Relaxed structures from a DFT study of a vacancy of Ga paired with O in place of N at the 180° domain wall on (10-10) in wurtzite GaN

They can include metastable forms and reference structures, such as a clean host or a free molecule. Learned potentials proposed many of the starting structures, and made any amorphous part.

The defect with the wall at one place (Ga107N107O, charge -2), relaxed in r2SCAN+rVV10:
215
Lattice="10.3488 0 0 0 9.5308 0 0.0003 1.5883 24.8542" pbc="T T T"
N 2.857 2.294 0.973
Ga 4.837 2.294 0.987
N 8.03 2.294 0.972
Ga 10.011 2.293 0.984
N 2.857 5.473 0.972
Ga 4.837 5.472 0.986
N 8.03 5.472 0.971
Ga 10.011 5.473 0.984
N 2.857 8.648 0.973
Ga 4.837 8.648 0.987
N 8.031 8.648 0.972
Ga 10.011 8.648 0.987
N 0.289 0.706 1.866
Ga 2.23 0.705 1.861
N 5.463 0.706 1.87
Ga 7.405 0.706 1.86
N 0.289 3.883 1.857
Ga 2.23 3.883 1.857
N 5.463 3.883 1.868
Ga 7.403 3.883 1.856
N 0.289 7.06 1.867
Ga 2.23 7.061 1.861
N 5.463 7.06 1.87
Ga 7.405 7.06 1.86
N 2.865 0.705 3.696
Ga 4.811 0.705 3.716
N 8.039 0.705 3.695
Ga 9.988 0.705 3.715
N 2.865 3.883 3.692
Ga 4.81 3.883 3.714
N 8.037 3.883 3.692
Ga 9.985 3.883 3.7
N 2.865 7.061 3.696
Ga 4.811 7.061 3.716
N 8.039 7.06 3.695
Ga 9.988 7.061 3.715
N 0.279 2.301 4.595
Ga 2.228 2.295 4.623
N 5.453 2.295 4.612
Ga 7.403 2.295 4.62
N 0.279 5.465 4.596
Ga 2.228 5.471 4.623
N 5.453 5.471 4.612
Ga 7.403 5.471 4.62
N 0.279 8.648 4.609
Ga 2.228 8.648 4.629
N 5.455 8.648 4.615
Ga 7.407 8.648 4.627
N 2.868 2.294 6.443
N 8.039 2.297 6.442
Ga 9.993 2.3 6.45
N 2.868 5.472 6.443
N 8.039 5.468 6.442
Ga 9.992 5.466 6.45
N 2.867 8.648 6.45
N 8.047 8.648 6.448
Ga 4.814 2.292 6.465
Ga 4.814 5.473 6.465
Ga 4.814 8.648 6.468
Ga 10.005 8.648 6.477
N 0.275 0.731 7.33
N 0.275 7.035 7.33
Ga 2.216 0.705 7.388
N 5.463 0.707 7.361
Ga 7.414 0.707 7.377
N 0.28 3.883 7.353
Ga 2.228 3.883 7.374
N 5.455 3.883 7.364
Ga 7.404 3.883 7.373
Ga 2.216 7.06 7.388
N 5.464 7.059 7.362
Ga 7.414 7.059 7.377
N 2.888 0.715 9.194
Ga 4.817 0.705 9.215
N 8.046 0.71 9.203
Ga 10.017 0.678 9.239
N 2.87 3.883 9.193
Ga 4.814 3.883 9.217
N 8.045 3.883 9.191
Ga 10.003 3.883 9.216
N 2.888 7.051 9.194
Ga 4.817 7.061 9.215
N 8.046 7.056 9.204
Ga 10.017 7.088 9.238
N 0.332 8.648 9.945
N 0.284 2.3 10.105
Ga 2.225 2.289 10.117
N 5.459 2.297 10.118
Ga 7.403 2.296 10.111
N 0.284 5.466 10.105
Ga 2.225 5.477 10.117
N 5.459 5.469 10.118
Ga 7.403 5.47 10.111
Ga 2.175 8.648 10.121
N 5.467 8.648 10.112
Ga 7.414 8.648 10.086
N 2.877 2.287 11.945
N 8.052 2.294 11.931
N 2.877 5.48 11.945
N 8.052 5.471 11.931
N 2.889 8.648 11.938
O 7.853 8.648 11.93
Ga 10.013 2.249 11.977
Ga 4.804 2.285 11.972
Ga 4.805 5.481 11.972
Ga 10.013 5.516 11.977
Ga 4.816 8.648 11.97
N 0.248 3.883 12.826
Ga 2.219 3.883 12.809
N 5.45 3.883 12.839
Ga 7.433 3.883 12.818
Ga 7.479 7.047 12.837
Ga 2.127 7.091 12.797
N 5.479 7.057 12.838
Ga 2.127 10.206 12.797
N 5.478 10.239 12.838
Ga 7.479 10.25 12.837
N 0.238 6.995 12.905
N 0.238 10.301 12.905
Ga 0.331 3.883 14.757
N 2.319 3.883 14.77
Ga 5.515 3.883 14.772
N 7.496 3.883 14.772
Ga 0.326 7.054 14.755
N 2.336 7.073 14.785
Ga 5.516 7.062 14.766
N 7.505 7.066 14.776
Ga 0.326 10.243 14.755
N 2.336 10.224 14.785
Ga 5.516 10.235 14.766
N 7.505 10.231 14.776
Ga 2.939 2.284 15.625
Ga 8.138 2.296 15.646
Ga 2.939 5.482 15.625
Ga 8.138 5.469 15.646
Ga 2.951 8.648 15.64
Ga 8.152 8.649 15.648
N 4.893 2.295 15.671
N 10.064 2.31 15.706
N 4.893 5.471 15.671
N 10.064 5.456 15.706
N 4.906 8.648 15.676
N 10.074 8.649 15.703
Ga 0.372 2.299 17.506
N 2.32 2.296 17.505
Ga 5.541 2.294 17.494
N 7.487 2.294 17.503
Ga 0.372 5.467 17.506
N 2.32 5.47 17.505
Ga 5.541 5.472 17.494
N 7.487 5.472 17.503
Ga 0.378 8.648 17.501
N 2.323 8.648 17.517
Ga 5.548 8.648 17.496
N 7.493 8.648 17.506
Ga 2.953 3.883 18.401
N 4.904 3.883 18.422
Ga 8.13 3.883 18.404
N 10.078 3.883 18.443
Ga 2.953 7.058 18.403
N 4.905 7.059 18.422
Ga 8.133 7.06 18.404
N 10.081 7.058 18.433
Ga 2.953 10.239 18.403
N 4.905 10.237 18.422
Ga 8.133 10.237 18.404
N 10.081 10.239 18.433
Ga 5.54 3.883 20.247
Ga 5.541 7.059 20.247
Ga 5.541 10.237 20.247
Ga 0.367 3.883 20.259
N 2.318 3.883 20.258
N 7.49 3.883 20.255
Ga 0.367 7.059 20.253
N 2.318 7.058 20.259
N 7.491 7.059 20.255
Ga 0.367 10.238 20.253
N 2.318 10.238 20.258
N 7.491 10.237 20.255
Ga 2.958 2.295 21.157
N 4.905 2.295 21.173
Ga 8.132 2.295 21.156
N 10.078 2.293 21.181
Ga 2.958 5.471 21.157
N 4.904 5.471 21.173
Ga 8.132 5.471 21.156
N 10.078 5.472 21.181
Ga 2.957 8.648 21.155
N 4.905 8.648 21.172
Ga 8.133 8.649 21.155
N 10.079 8.649 21.177
Ga 0.363 2.294 23.016
N 2.304 2.295 23.002
Ga 5.537 2.294 23.012
N 7.478 2.294 23
Ga 0.362 5.472 23.016
N 2.304 5.471 23.002
Ga 5.537 5.471 23.012
N 7.478 5.471 23
Ga 0.363 8.649 23.013
N 2.305 8.649 23
Ga 5.537 8.649 23.011
N 7.478 8.649 22.999
Ga 2.93 3.883 23.886
N 4.91 3.883 23.897
Ga 8.103 3.883 23.884
N 10.083 3.882 23.897
Ga 2.93 7.06 23.885
N 4.91 7.06 23.896
Ga 8.103 7.06 23.884
N 10.083 7.061 23.896
Ga 2.93 10.237 23.886
N 4.91 10.237 23.896
Ga 8.104 10.237 23.885
N 10.084 10.236 23.898

The defect with the wall at one place (Ga107N107O, charge -2), relaxed in r2SCAN+rVV10:
215
Lattice="10.3488 0 0 0 9.5308 0 0.0003 1.5883 24.8542" pbc="T T T"
N 2.858 2.294 0.973
Ga 4.837 2.294 0.986
N 8.031 2.294 0.972
Ga 10.012 2.293 0.984
N 2.858 5.472 0.973
Ga 4.837 5.472 0.986
N 8.031 5.472 0.972
Ga 10.012 5.473 0.984
N 2.859 8.648 0.973
Ga 4.838 8.648 0.986
N 8.031 8.648 0.972
Ga 10.012 8.648 0.987
N 0.29 0.705 1.866
Ga 2.232 0.705 1.861
N 5.465 0.706 1.869
Ga 7.406 0.706 1.86
N 0.291 3.883 1.857
Ga 2.232 3.883 1.858
N 5.464 3.883 1.867
Ga 7.405 3.883 1.857
N 0.29 7.06 1.866
Ga 2.232 7.061 1.861
N 5.465 7.06 1.869
Ga 7.406 7.06 1.86
N 2.868 0.705 3.695
Ga 4.813 0.705 3.716
N 8.042 0.705 3.695
Ga 9.99 0.705 3.715
N 2.868 3.883 3.693
Ga 4.813 3.883 3.714
N 8.04 3.883 3.692
Ga 9.988 3.883 3.701
N 2.868 7.061 3.696
Ga 4.813 7.061 3.716
N 8.042 7.06 3.695
Ga 9.99 7.061 3.715
N 0.282 2.3 4.596
Ga 2.232 2.294 4.624
N 5.456 2.295 4.612
Ga 7.406 2.294 4.622
N 0.282 5.465 4.596
Ga 2.232 5.472 4.624
N 5.456 5.471 4.612
Ga 7.406 5.471 4.622
N 0.282 8.648 4.609
Ga 2.231 8.648 4.63
N 5.458 8.648 4.615
Ga 7.411 8.648 4.628
N 2.872 2.293 6.444
N 8.043 2.297 6.443
N 2.872 5.473 6.444
N 8.043 5.469 6.443
N 8.051 8.648 6.449
Ga 4.818 2.292 6.464
Ga 9.997 2.299 6.45
Ga 4.818 5.474 6.464
Ga 9.996 5.467 6.45
N 2.871 8.648 6.451
Ga 4.818 8.648 6.467
Ga 10.008 8.648 6.477
N 0.28 0.729 7.331
N 0.28 7.036 7.331
Ga 2.221 0.704 7.392
N 5.468 0.707 7.361
Ga 7.419 0.706 7.38
N 0.285 3.883 7.351
Ga 2.233 3.883 7.375
N 5.46 3.883 7.363
Ga 7.409 3.883 7.375
Ga 2.221 7.061 7.392
N 5.468 7.059 7.361
Ga 7.419 7.06 7.38
N 2.891 0.713 9.198
Ga 4.82 0.705 9.213
N 8.053 0.708 9.205
Ga 10.023 0.676 9.237
N 2.876 3.883 9.192
Ga 4.819 3.883 9.213
N 8.052 3.883 9.193
Ga 10.009 3.883 9.214
N 2.891 7.053 9.198
Ga 4.82 7.061 9.213
N 8.053 7.058 9.205
Ga 10.023 7.09 9.237
N 0.332 8.648 9.957
N 0.29 2.3 10.102
Ga 2.234 2.289 10.124
N 5.469 2.297 10.114
Ga 7.417 2.295 10.118
N 0.29 5.466 10.102
Ga 2.234 5.477 10.124
N 5.469 5.469 10.114
Ga 7.417 5.471 10.118
Ga 2.177 8.648 10.141
N 5.475 8.648 10.107
Ga 7.426 8.648 10.096
N 2.886 2.296 11.946
N 8.05 2.286 11.94
N 2.886 5.47 11.946
N 8.05 5.48 11.94
N 2.899 8.648 11.949
O 7.811 8.648 11.949
Ga 10.026 2.242 11.966
Ga 4.816 2.293 11.957
Ga 4.816 5.473 11.957
Ga 10.026 5.524 11.966
Ga 4.828 8.648 11.955
N 0.266 3.883 12.845
Ga 2.202 3.883 12.84
Ga 7.418 3.883 12.846
Ga 2.162 7.081 12.841
Ga 2.162 10.216 12.841
N 5.468 3.883 12.87
N 0.315 6.964 12.932
Ga 7.417 7.04 12.866
N 5.468 7.053 12.874
N 5.468 10.243 12.874
N 0.315 10.332 12.932
Ga 7.417 10.257 12.867
N 2.868 3.883 14.697
Ga 4.808 3.883 14.701
N 8.058 3.883 14.692
Ga 10.012 3.883 14.686
N 2.888 7.063 14.709
Ga 4.811 7.06 14.704
N 8.055 7.068 14.694
Ga 10.018 7.072 14.656
N 2.888 10.233 14.709
Ga 4.811 10.237 14.704
N 8.055 10.228 14.694
Ga 10.018 10.225 14.656
N 0.245 2.301 15.63
Ga 2.218 2.285 15.558
N 5.452 2.297 15.592
Ga 7.435 2.293 15.566
N 0.245 5.464 15.63
Ga 2.218 5.48 15.557
N 5.452 5.468 15.592
Ga 7.435 5.473 15.566
N 0.263 8.648 15.615
Ga 2.237 8.648 15.567
N 5.453 8.648 15.595
Ga 7.431 8.648 15.572
Ga 0.334 2.301 17.536
N 2.318 2.295 17.532
Ga 5.512 2.295 17.519
N 7.494 2.294 17.527
Ga 0.334 5.465 17.536
N 2.318 5.471 17.532
Ga 5.512 5.471 17.519
N 7.494 5.472 17.527
Ga 0.335 8.648 17.526
N 2.318 8.648 17.538
Ga 5.511 8.648 17.521
N 7.493 8.648 17.532
Ga 2.944 3.883 18.39
N 4.889 3.883 18.425
Ga 8.122 3.883 18.396
Ga 2.944 7.059 18.393
N 4.889 7.059 18.425
Ga 8.125 7.059 18.395
N 10.062 7.06 18.439
Ga 2.944 10.238 18.392
N 4.889 10.238 18.425
Ga 8.125 10.237 18.395
N 10.062 10.237 18.439
N 10.058 3.883 18.453
Ga 0.365 3.883 20.266
N 2.313 3.883 20.257
Ga 5.536 3.883 20.253
N 7.483 3.883 20.255
Ga 0.364 7.06 20.259
N 2.312 7.059 20.258
Ga 5.537 7.059 20.252
N 7.485 7.059 20.255
Ga 0.365 10.236 20.259
N 2.312 10.237 20.258
Ga 5.537 10.237 20.252
N 7.484 10.237 20.255
Ga 2.951 2.295 21.154
N 4.899 2.294 21.173
Ga 8.126 2.294 21.154
N 10.073 2.293 21.181
Ga 2.951 5.471 21.154
N 4.899 5.471 21.173
Ga 8.126 5.471 21.154
N 10.073 5.473 21.181
Ga 2.951 8.648 21.153
N 4.899 8.648 21.172
Ga 8.126 8.648 21.153
N 10.073 8.649 21.178
Ga 0.361 2.293 23.016
N 2.302 2.294 23.002
Ga 5.535 2.294 23.012
N 7.476 2.294 23
Ga 0.361 5.472 23.017
N 2.302 5.471 23.002
Ga 5.535 5.471 23.012
N 7.476 5.471 23
Ga 0.361 8.649 23.015
N 2.302 8.648 23.001
Ga 5.535 8.648 23.011
N 7.476 8.649 22.999
Ga 2.928 3.883 23.886
N 4.908 3.883 23.896
Ga 8.102 3.882 23.884
N 10.082 3.882 23.896
Ga 2.928 7.06 23.885
N 4.908 7.06 23.896
Ga 8.102 7.06 23.884
N 10.081 7.061 23.896
Ga 2.928 10.237 23.885
N 4.908 10.237 23.896
Ga 8.102 10.237 23.885
N 10.082 10.236 23.898
